Relaxed surfaces of Fe3B (I-4)

Miller indices refer to the conventional cell with roughly a = 8.6 Å, c = 4.2 Å. A slab's termination, or an adsorbate's site, needn't be the most stable one. Unless it was free, the lattice is the bulk crystal's, which may come from another functional.

A (231) slab (20 B and 60 Fe atoms, net moment 150.4 μB), relaxed in r2SCAN with the first 30 atoms held:
80
Lattice="6.4482 0 0 -2.9176 11.764 0 0 0 23.8851" pbc="T T F"
B 3.978 1.462 10.135
Fe -0.57 4.834 10.072
Fe 2.663 9.908 10.191
B 0.661 2.808 10.456
Fe 1.308 6.408 10.566
Fe -1.072 6.929 11.236
B 0.8 10.199 11.248
Fe 2.334 0.148 11.292
Fe 2.671 2.624 11.337
Fe 3.472 5.009 11.3
Fe 5.157 2.882 11.383
Fe 3.195 7.696 11.446
Fe -1.359 9.59 11.367
B -2.614 11.309 11.427
Fe 4.734 0.311 11.802
Fe 1.048 4.359 11.974
B -1.058 4.909 12.218
Fe 0.842 8.28 12.155
Fe 0.545 1.591 12.274
B 2.073 6.255 12.54
Fe 2.72 9.854 12.649
B 5.13 1.882 13.331
Fe 0.341 10.375 13.319
Fe 3.746 3.595 13.375
Fe 4.083 6.071 13.42
Fe -1.564 8.456 13.383
Fe 2.971 1.273 13.45
B 1.716 2.991 13.51
Fe 0.121 6.329 13.466
Fe -1.841 11.142 13.529
Fe 2.34 2.681 7.136
B 4.505 3.317 7.23
Fe 3.133 4.927 7.231
Fe 3.352 7.469 7.217
Fe -2.341 9.951 7.237
Fe -0.284 11.626 7.165
Fe -0.547 7.871 7.313
Fe 0.429 0.78 7.351
B 1.141 4.484 7.383
Fe -0.867 5.215 7.617
Fe 1.727 9.293 7.815
Fe 4.418 1.359 7.934
Fe 1.275 6.478 8.1
Fe -0.044 2.994 8.249
B -0.38 9.768 8.168
B 2.659 11.194 8.307
Fe 2.068 1.596 9.185
Fe 4.042 3.447 9.225
Fe 3.722 6.139 9.245
B -0.566 6.763 9.19
Fe -1.964 8.467 9.218
B 2.444 7.857 9.325
Fe -1.732 10.978 9.289
Fe 1.821 4.232 9.406
Fe 0.791 11.206 9.351
Fe 0.477 8.607 9.734
Fe 6.021 0.963 9.856
Fe -0.326 3.819 13.949
Fe 2.455 7.801 14.05
Fe 2.241 11.738 14.122
B 0.334 8.363 14.347
Fe 1.97 5.04 14.374
Fe 0.595 1.531 14.618
B 3.489 9.755 14.632
Fe -1.241 7.005 15.375
Fe 4.731 1.985 15.453
Fe -0.961 9.607 15.48
Fe 1.556 9.809 15.464
Fe 2.723 0.184 15.619
Fe 2.505 2.794 15.569
Fe 4.417 4.61 15.648
B 0.088 5.344 15.553
B 3.178 6.409 15.587
Fe 1.14 7.199 15.931
Fe -2.714 11.409 16.142
B 1.718 11.739 16.144
Fe 0.234 3.354 16.341
Fe 3.435 8.458 16.295
B 1.307 1.438 16.482
Fe 2.046 4.996 16.698

A (301) slab (20 B and 60 Fe atoms, net moment 149.7 μB), relaxed in r2SCAN with the first 27 atoms held:
80
Lattice="8.6054 0 0 4.3027 7.7131 0 0 0 25.8116" pbc="T T F"
Fe 1.851 3.239 10.847
Fe 11.058 5.654 11.079
B 4.005 4.219 11.256
B 6.084 1.741 11.378
Fe 7.865 2.905 11.442
Fe 7.711 0.21 11.6
B 8.903 6.403 11.831
B 2.522 1.409 11.872
Fe 7.031 5.242 11.86
Fe 4.485 0.798 12.541
Fe 5.877 7.349 12.551
Fe 5.497 3.438 12.658
Fe 9.499 4.578 12.751
Fe 9.346 1.908 12.926
Fe 4.121 5.672 12.94
Fe 3.109 3.235 12.96
Fe 10.456 6.781 13.228
Fe 6.755 1.483 13.46
B 8.308 0.047 13.637
B 6.084 5.283 13.759
Fe 7.865 6.447 13.822
Fe 7.711 3.752 13.98
Fe 2.729 1.071 14.241
B 4.6 2.232 14.212
B 11.127 4.951 14.253
Fe 10.179 3.178 14.932
Fe 4.485 4.34 14.922
Fe 11.575 5.876 7.134
B 4.582 7.122 7.335
B 6.722 2.104 7.458
Fe 8.669 1.479 7.74
Fe 5.917 0.267 7.835
Fe 5.336 5.237 7.932
Fe 4.866 2.63 8.083
Fe 9.881 4.124 8.096
Fe 8.384 6.319 8.21
Fe 7.413 3.791 8.311
Fe 6.171 7.416 8.495
Fe 2.403 2.05 8.676
B 4.031 0.684 8.755
B 10.372 5.977 8.949
Fe 12.165 7.075 9.14
Fe 3.461 4.395 9.195
B 8.916 2.85 9.436
Fe 7.008 1.652 9.526
B 6.826 5.586 9.469
Fe 5.866 3.787 10.161
Fe 8.771 4.979 10.18
Fe 9.783 7.58 10.291
Fe 0.905 1.037 10.36
Fe 4.12 2.105 10.512
Fe 5.049 6.058 10.585
Fe 7.412 7.416 10.562
Fe 5.494 6.986 15.01
Fe 5.189 0.406 15.137
Fe 8.429 1.48 15.331
Fe 9.345 5.445 15.34
Fe 11.711 6.781 15.383
Fe 6.152 2.604 15.616
Fe 6.743 5.024 15.876
B 8.257 3.556 16.011
B 1.754 1.126 16.151
Fe 3.578 2.264 16.218
Fe 7.679 7.301 16.315
B 6.762 0.731 16.621
Fe 2.791 4.636 16.553
B 4.656 5.79 16.566
Fe 0.124 0.172 17.346
Fe 9.75 2.855 17.37
Fe 5.189 3.94 17.511
Fe 10.118 6.718 17.464
Fe 7.354 2.491 17.696
Fe 5.025 1.292 17.791
Fe 8.417 4.984 17.752
Fe 6.199 6.264 18.006
Fe 2.537 0.936 18.176
B 10.379 4.69 18.333
B 8.241 7.129 18.272
Fe 3.661 5.747 18.484
Fe 3.234 3.221 18.709

A (211) slab (16 B and 48 Fe atoms, net moment 120.8 μB), relaxed in r2SCAN with the first 25 atoms held:
64
Lattice="6.4482 0 0 -2.1184 8.5742 0 0 0 25.072" pbc="T T F"
Fe 3.988 7.048 10.463
Fe 5.197 0.95 10.56
B 0.612 2.045 10.593
B -0.354 7.415 10.94
Fe 3.253 4.485 10.972
Fe 1.564 6.546 11.254
Fe -0.842 5.311 11.373
B 4.026 2.481 11.63
Fe 3.071 0.283 11.786
Fe 0.585 0.388 12.025
Fe 1.996 2.492 12.248
B 2.963 8.045 12.172
Fe -0.404 3.026 12.286
Fe 1.359 4.855 12.832
Fe 3.728 6.163 12.786
Fe -0.341 6.937 13.134
Fe 4.694 1.311 13.321
Fe 3.785 3.787 13.418
B -0.8 4.883 13.451
B 0.352 1.678 13.798
Fe 1.841 7.322 13.83
Fe 2.27 0.809 14.112
Fe 4.194 8.148 14.231
B 2.614 5.318 14.488
Fe 1.659 3.12 14.644
Fe 0.132 0.41 7.069
Fe 1.902 7.685 7.205
Fe 2.489 1.193 7.429
Fe -0.95 4.236 7.716
B -0.238 7.789 7.715
Fe 4.371 6.684 7.796
Fe 4.7 1.578 8.187
B 1.06 4.586 8.243
Fe 3.029 3.732 8.271
Fe 0.671 2.519 8.456
B 3.276 8.166 8.794
Fe 2.371 5.972 8.95
Fe -0.132 6.164 9.094
B 4.361 5.204 9.304
Fe 0.948 0.217 9.407
Fe 1.228 8.21 9.384
Fe 2.791 2.061 9.949
Fe 5.156 3.312 9.906
Fe 1.073 4.091 10.324
Fe 5.61 3.209 14.917
B 3.641 2.311 15.002
Fe 4.645 5.827 15.129
Fe 0.618 5.296 15.161
Fe 4.46 0.488 15.637
Fe -0.082 7.668 15.682
Fe 0.405 1.228 16.019
Fe 3.323 4.103 16.194
Fe 2.416 6.682 16.229
B 4.248 7.737 16.253
Fe 2.641 1.612 16.745
B -0.979 4.535 16.681
Fe 4.96 2.473 17.138
Fe 0.87 3.476 17.05
B 1.139 8.122 17.255
B 2.108 5.071 17.377
Fe 0.341 6.076 17.471
Fe 4.295 6.118 17.611
Fe -0.908 8.334 17.863
Fe 3.058 8.526 17.871

A (121) slab (16 B and 48 Fe atoms, net moment 120.8 μB), relaxed in r2SCAN with the first 25 atoms held:
64
Lattice="6.4482 0 0 2.1184 8.5742 0 0 0 25.1996" pbc="T T F"
Fe 7.497 5.592 10.424
Fe 1.077 0.383 10.722
B 5.39 6.066 10.794
Fe 2.971 2.24 11.106
B 5.13 2.859 11.138
B 2.073 7.293 11.433
Fe 5.172 0.778 11.552
B 1.716 3.892 11.582
Fe 3.746 4.51 11.597
Fe 6.146 4.544 12.131
Fe 4.083 6.901 12.243
Fe 6.569 7.14 12.35
Fe 0.601 2.184 12.414
Fe 2.766 0.65 12.786
Fe 1.957 5.671 12.901
Fe 4.67 2.527 13.19
Fe 2.461 8.429 13.282
Fe 2.489 3.22 13.58
B 4.684 0.329 13.652
Fe 4.383 5.077 13.964
B 6.542 5.696 13.996
B 1.367 1.556 14.291
Fe 6.584 3.615 14.41
B 3.128 6.729 14.44
Fe 5.158 7.348 14.455
Fe 2.092 3.771 7.142
Fe 7.678 8.542 7.39
Fe 4.088 5.259 7.542
Fe 6.253 2.839 7.774
Fe 1.825 6.147 7.931
B 4.04 3.206 8.017
Fe 3.694 7.967 8.15
B 3.712 0.017 8.359
B 7.038 4.581 8.546
Fe 2.359 1.668 8.594
Fe 5.875 6.524 8.62
B 0.324 1.044 8.788
Fe 4.696 1.731 9.257
Fe 2.64 4.048 9.398
Fe 5.159 4.349 9.551
Fe 7.753 7.904 9.586
Fe 3.495 6.421 9.9
Fe 6.985 2.827 10.059
Fe 5.367 8.255 10.356
Fe 7.535 7.418 15.044
Fe 3.399 1.113 15.126
Fe 5.868 1.424 15.18
Fe 2.001 5.026 15.217
Fe 4.161 3.495 15.644
Fe 3.33 8.488 15.751
Fe 6.09 5.392 16.047
Fe 1.795 2.654 16.155
Fe 3.881 6.089 16.415
B 6.021 3.127 16.53
Fe 5.765 7.791 16.942
B 7.834 8.552 16.948
B 2.766 4.422 17.05
B 2.374 0.908 17.213
Fe 8.024 6.458 17.231
Fe 4.33 1.648 17.27
Fe 6.792 1.583 17.693
Fe 7.308 4.161 17.837
Fe 4.716 4.278 17.865
Fe 3.396 7.889 18.038

A (321) slab (20 B and 60 Fe atoms, net moment 150.3 μB), relaxed in r2SCAN with the first 30 atoms held:
80
Lattice="6.4482 0 0 2.9176 11.764 0 0 0 24.3971" pbc="T T F"
Fe 0.57 1.889 10.3
B 4.942 10.295 10.337
B 4.375 4.734 10.41
Fe 3.079 9.224 10.571
Fe 3.988 6.799 11.078
B 8.356 10.97 11.236
Fe 5.141 3.058 11.463
B 6.094 7.27 11.451
Fe 1.072 3.894 11.613
Fe 3.926 11.657 11.74
Fe 2.771 1.801 11.826
Fe 6.326 11.13 11.833
Fe 7.401 8.875 11.921
Fe 8.012 6.504 11.967
Fe 4.915 9.035 12.128
Fe 3.253 4.436 12.195
B 0.612 1.978 12.42
Fe 5.606 5.335 12.383
B 2.963 8.181 12.493
Fe 5.197 0.907 12.654
Fe 2.575 10.246 13.161
B 4.026 2.652 13.319
Fe 3.728 6.504 13.546
B 4.682 10.717 13.534
Fe 6.108 7.34 13.696
Fe 6.044 3.34 13.823
Fe 1.996 2.813 13.916
Fe 1.359 5.247 13.909
Fe 3.071 0.558 14.004
Fe 6.6 9.951 14.05
Fe 4.459 7.838 7.305
B 4.568 4.033 7.445
B 2.64 0.468 7.51
Fe 6.809 8.76 7.482
Fe 2.568 4.2 7.641
Fe 6.655 4.893 7.639
Fe 1.964 6.747 7.628
Fe 3.88 2.025 7.791
Fe 7.435 11.399 7.784
Fe 1.266 2.018 7.942
Fe 5.007 10.322 8.105
B 6.256 6.867 8.179
Fe 2.61 9.232 8.178
B 5.761 1.31 8.458
Fe 4.401 5.737 8.495
Fe 5.519 3.313 9.033
B 3.273 7.456 9.186
B 1.089 3.815 9.298
Fe 3.076 11.365 9.3
Fe 2.516 0.468 9.605
Fe 5.249 8.235 9.574
Fe 7.67 7.661 9.748
Fe 7.117 10.134 9.721
Fe 3.001 3.072 9.846
Fe 2.343 5.437 9.836
Fe 6.295 5.594 10.035
Fe 4.699 0.968 10.187
Fe 0.58 0.704 14.237
Fe 8.276 7.901 14.285
Fe 4.194 8.775 14.4
B 5.687 5.442 14.519
B 8.002 11.602 14.559
Fe 3.836 4.399 14.67
Fe 4.697 1.915 15.294
B 2.613 6.051 15.391
B 6.825 2.411 15.611
Fe 8.759 9.93 15.697
Fe 4.72 10.755 15.73
Fe 4.622 6.765 15.902
Fe 1.689 4.016 16.023
Fe 7.05 6.314 15.991
Fe 6.347 8.703 16.116
Fe 2.279 1.553 16.192
Fe 5.609 4.12 16.25
Fe 6.894 11.404 16.347
B 3.585 3.224 16.415
B 4.204 8.844 16.427
Fe 6.35 0.524 16.501
Fe 2.486 7.745 16.731
Fe 3.367 5.202 17.21

A (310) slab (16 B and 48 Fe atoms, net moment 120.5 μB), relaxed in r2SCAN:
64
Lattice="4.2676 0 0 2.1338 13.6063 0 0 0 24.8195" pbc="T T F"
Fe 4.291 8.7 7.1
Fe 4.359 6.13 7.326
Fe 3.262 3.784 7.731
Fe 2.169 7.847 7.766
Fe 4.249 13.576 7.752
B 1.145 4.273 7.908
Fe 0.991 2.217 8.118
B 3.149 11.842 8.226
B 3.135 1.8 8.468
Fe 5.299 11.448 8.578
B 5.337 9.287 8.849
Fe 2.131 5.825 8.904
Fe 3.17 9.878 8.945
Fe 4.268 0.049 8.95
Fe 4.261 7.389 9.268
Fe 4.309 4.73 9.643
Fe 2.155 3.407 9.845
Fe 2.139 0.731 10.07
Fe 3.279 11.906 10.32
Fe 4.245 2.315 10.427
Fe 2.087 8.086 10.367
B 5.43 12.485 10.563
Fe 5.268 10.335 10.704
B 1 6.298 10.795
B 3.117 9.99 11.221
Fe 3.127 5.998 11.328
B 3.27 3.844 11.575
Fe 4.269 0.374 11.714
Fe 4.228 8.255 11.659
Fe 1.114 4.366 11.881
Fe 2.125 1.974 12.067
Fe 4.313 12.917 12.328
Fe 2.179 11.575 12.491
Fe 2.125 8.911 12.753
Fe 1.114 6.519 12.938
Fe 4.269 10.511 13.105
Fe 4.228 2.63 13.16
B 3.27 7.041 13.245
Fe 3.127 4.887 13.491
B 3.117 0.895 13.598
B 1 4.587 14.024
Fe 1.001 0.55 14.116
B 3.296 12.006 14.257
Fe 4.245 8.57 14.392
Fe 2.087 2.799 14.453
Fe 5.413 12.585 14.5
Fe 2.139 10.154 14.749
Fe 2.155 7.478 14.975
Fe 4.309 6.155 15.177
Fe 4.261 3.497 15.551
Fe 3.17 1.007 15.874
Fe 2.131 5.06 15.916
Fe 4.268 10.836 15.869
B 1.069 1.598 15.97
Fe 3.165 13.043 16.241
B 3.135 9.085 16.352
B 5.282 12.65 16.593
Fe 5.258 8.668 16.702
B 1.145 6.612 16.912
Fe 2.169 3.038 17.053
Fe 3.262 7.101 17.088
Fe 2.116 10.915 17.067
Fe 4.359 4.755 17.494
Fe 4.291 2.185 17.719
